Relaxed structures from a DFT study of CH2CHCH2 adsorbed on Ni/Si-terminated NiSi(111)

They can include metastable forms and reference structures, such as a clean host or a free molecule. Learned potentials proposed many of the starting structures, and made any amorphous part.

A slab (C3H5Ni42Si48), relaxed in rev-vdW-DF2 with the first 51 atoms held:
98
Lattice="12.2077 0 0 -3.6401 9.4845 0 0 0 25" pbc="T T F"
Si 10.925 0.632 6
Si 5.643 3.794 6
Si 0.36 6.955 6
Ni 10.224 2.833 6.214
Ni 4.942 5.995 6.214
Ni -0.341 9.156 6.214
Si 5.426 0.475 6.349
Si 0.144 3.637 6.349
Si 7.069 6.798 6.349
Si 1.746 1.488 6.425
Si 8.671 4.65 6.425
Si 3.389 7.811 6.425
Ni 3.874 2.291 6.56
Ni -1.409 5.453 6.56
Ni 5.516 8.614 6.56
Si 8.455 1.331 6.774
Si 3.172 4.492 6.774
Si -2.11 7.654 6.774
Ni 6.365 2.25 7.511
Ni 1.083 5.412 7.511
Ni 8.008 8.573 7.511
Ni -0.119 1.743 7.78
Ni 6.806 4.905 7.78
Ni 1.523 8.066 7.78
Si 9.998 2.662 8.517
Si 4.716 5.824 8.517
Si -0.567 8.985 8.517
Ni 2.372 1.702 8.731
Ni 9.297 4.863 8.731
Ni 4.015 8.025 8.731
Si 6.102 0.357 8.942
Si 4.499 2.505 8.866
Si 0.82 3.518 8.942
Si -0.783 5.667 8.866
Si 7.745 6.68 8.942
Si 6.142 8.828 8.866
Ni 8.229 1.16 9.077
Ni 2.947 4.321 9.077
Ni -2.336 7.483 9.077
Si 0.603 0.2 9.291
Si 7.528 3.361 9.291
Si 2.246 6.522 9.291
Ni 10.721 1.119 10.028
Ni 5.438 4.28 10.028
Ni 0.156 7.441 10.028
Ni 4.236 0.612 10.296
Ni -1.046 3.773 10.296
Ni 5.879 6.934 10.296
Si 2.147 1.531 11.033
Si 9.072 4.692 11.033
Si 3.789 7.854 11.033
Ni 6.726 0.575 11.242
Ni 1.442 3.715 11.241
Ni 8.368 6.889 11.211
Si 8.867 1.344 11.418
Si 3.583 4.507 11.418
Si -0.109 5.531 11.45
Si -1.716 7.666 11.422
Si 5.177 2.378 11.472
Si 6.833 8.688 11.507
Ni 0.403 0.019 11.589
Ni 7.307 3.171 11.581
Ni 2.043 6.328 11.57
Si 1.361 8.55 11.729
Si -0.347 2.23 11.782
Si 6.628 5.397 11.792
Ni 4.511 6.298 12.546
Ni 9.739 3.145 12.554
Ni -0.813 9.415 12.591
Ni 3.277 2.588 12.83
Ni -1.975 5.781 12.849
Ni 4.944 8.941 12.86
Si 1.248 3.381 13.624
Si 8.232 6.641 13.614
Si 6.544 0.303 13.655
Ni 5.702 2.503 13.708
Ni 0.496 5.633 13.658
Ni 7.462 8.903 13.725
Si 7.832 3.217 13.946
Ni 1.252 8.119 13.873
Si 1.026 0.425 14.049
Si 9.46 1.236 14.05
Ni -0.608 1.954 13.966
Si 4.243 4.367 13.999
Ni 6.433 5.042 13.978
Si 2.617 6.277 13.952
Si -0.933 7.451 14.046
Si 4.139 0.885 14.249
Si -1.105 4.137 14.233
Si 5.911 7.27 14.21
C 1.902 0.058 15.771
C -1.548 8.019 15.786
C 3.222 0.825 15.936
H -2.491 7.507 16.029
H 3.031 1.875 16.215
H -0.793 7.71 16.532
H 1.186 0.373 16.552
H 3.848 0.375 16.726

A slab (C3H5Ni42Si48), relaxed in rev-vdW-DF2 with the first 51 atoms held:
98
Lattice="12.2077 0 0 -3.6401 9.4845 0 0 0 25" pbc="T T F"
Si 10.925 0.632 6
Si 5.643 3.794 6
Si 0.36 6.955 6
Ni 10.224 2.833 6.214
Ni 4.942 5.995 6.214
Ni -0.341 9.156 6.214
Si 5.426 0.475 6.349
Si 0.144 3.637 6.349
Si 7.069 6.798 6.349
Si 1.746 1.488 6.425
Si 8.671 4.65 6.425
Si 3.389 7.811 6.425
Ni 3.874 2.291 6.56
Ni -1.409 5.453 6.56
Ni 5.516 8.614 6.56
Si 8.455 1.331 6.774
Si 3.172 4.492 6.774
Si -2.11 7.654 6.774
Ni 6.365 2.25 7.511
Ni 1.083 5.412 7.511
Ni 8.008 8.573 7.511
Ni -0.119 1.743 7.78
Ni 6.806 4.905 7.78
Ni 1.523 8.066 7.78
Si 9.998 2.662 8.517
Si 4.716 5.824 8.517
Si -0.567 8.985 8.517
Ni 2.372 1.702 8.731
Ni 9.297 4.863 8.731
Ni 4.015 8.025 8.731
Si 6.102 0.357 8.942
Si 4.499 2.505 8.866
Si 0.82 3.518 8.942
Si -0.783 5.667 8.866
Si 7.745 6.68 8.942
Si 6.142 8.828 8.866
Ni 8.229 1.16 9.077
Ni 2.947 4.321 9.077
Ni -2.336 7.483 9.077
Si 0.603 0.2 9.291
Si 7.528 3.361 9.291
Si 2.246 6.522 9.291
Ni 10.721 1.119 10.028
Ni 5.438 4.28 10.028
Ni 0.156 7.441 10.028
Ni 4.236 0.612 10.296
Ni -1.046 3.773 10.296
Ni 5.879 6.934 10.296
Si 2.147 1.531 11.033
Si 9.072 4.692 11.033
Si 3.789 7.854 11.033
Ni 1.454 3.717 11.203
Ni 6.678 0.567 11.284
Ni 8.344 6.888 11.284
Si 8.847 1.342 11.434
Si 3.591 4.506 11.427
Si -1.699 7.652 11.433
Si 6.837 8.715 11.393
Si 5.184 2.388 11.476
Ni 7.326 3.14 11.535
Si -0.119 5.516 11.514
Ni 0.415 0.006 11.571
Ni 2.027 6.307 11.579
Si -0.306 2.231 11.775
Si 6.585 5.364 11.799
Si 1.326 8.507 11.755
Ni 4.458 6.312 12.597
Ni -0.755 9.459 12.572
Ni 9.735 3.098 12.663
Ni 4.955 8.92 12.706
Ni 3.304 2.626 12.851
Ni -2.031 5.754 12.876
Si 1.266 3.436 13.6
Ni 7.421 8.825 13.591
Ni 5.793 2.726 13.676
Ni 0.396 5.652 13.747
Si 8.132 6.612 13.671
Si 7.862 3.701 13.765
Si 0.959 0.043 13.943
Si 4.568 0.889 13.94
Ni -0.47 1.838 13.949
Ni 1.099 8.107 13.948
Ni 6.287 5.232 14.022
Si 2.522 6.342 13.956
Si -1.105 7.544 14.037
Si 9.578 1.077 14.07
Si 4.166 4.422 14.058
Si 3.171 9.125 14.132
Si -1.075 4.025 14.305
Si 5.713 7.463 14.325
C 8.655 1.015 15.769
C 4.093 9.277 15.845
H 8.082 1.942 15.922
C 4.897 7.963 15.999
H 4.242 7.137 16.323
H 9.439 0.979 16.549
H 3.366 9.38 16.671
H 5.683 8.075 16.768
